Relaxed structures: Im-3m Nb(110) on P2/c ScTaO4(010)

6 cells of Nb(110) on 2 of ScTaO4(010), with [1-10] along [100]; the film is strained by +4.5% and +1.9% in the plane and −4.7% along its normal. The learned potential PET-MAD placed the film on the substrate, for up to three pairs of terminations. DFT then relaxed up to 6 Å on each side of the interface, with the rest of the substrate held and the rest of the film rigid, and the same atoms of each slab alone.

The strained slab of Im-3m Nb(110) alone (Nb30), relaxed in r2SCAN+rVV10:
30
Lattice="4.8034 0 0 0.2598 10.2136 0 0 0 22.4" pbc="T T F"
Nb 2.366 0.352 6.851
Nb 4.812 2.053 6.852
Nb 2.454 3.755 6.852
Nb 4.897 5.459 6.852
Nb 2.54 7.16 6.852
Nb 4.986 8.862 6.852
Nb 4.769 0.355 8.977
Nb 2.41 2.057 8.978
Nb 4.855 3.76 8.977
Nb 2.496 5.462 8.977
Nb 4.942 7.164 8.978
Nb 2.584 8.866 8.977
Nb 2.366 0.359 11.202
Nb 4.811 2.062 11.202
Nb 2.453 3.764 11.202
Nb 4.898 5.466 11.202
Nb 2.539 7.168 11.202
Nb 4.984 8.87 11.202
Nb 4.768 0.356 13.46
Nb 2.409 2.059 13.46
Nb 4.854 3.761 13.46
Nb 2.496 5.463 13.46
Nb 4.941 7.165 13.46
Nb 2.583 8.868 13.46
Nb 2.369 0.351 15.589
Nb 4.814 2.054 15.589
Nb 2.456 3.756 15.589
Nb 4.901 5.458 15.589
Nb 2.542 7.16 15.589
Nb 4.987 8.863 15.589
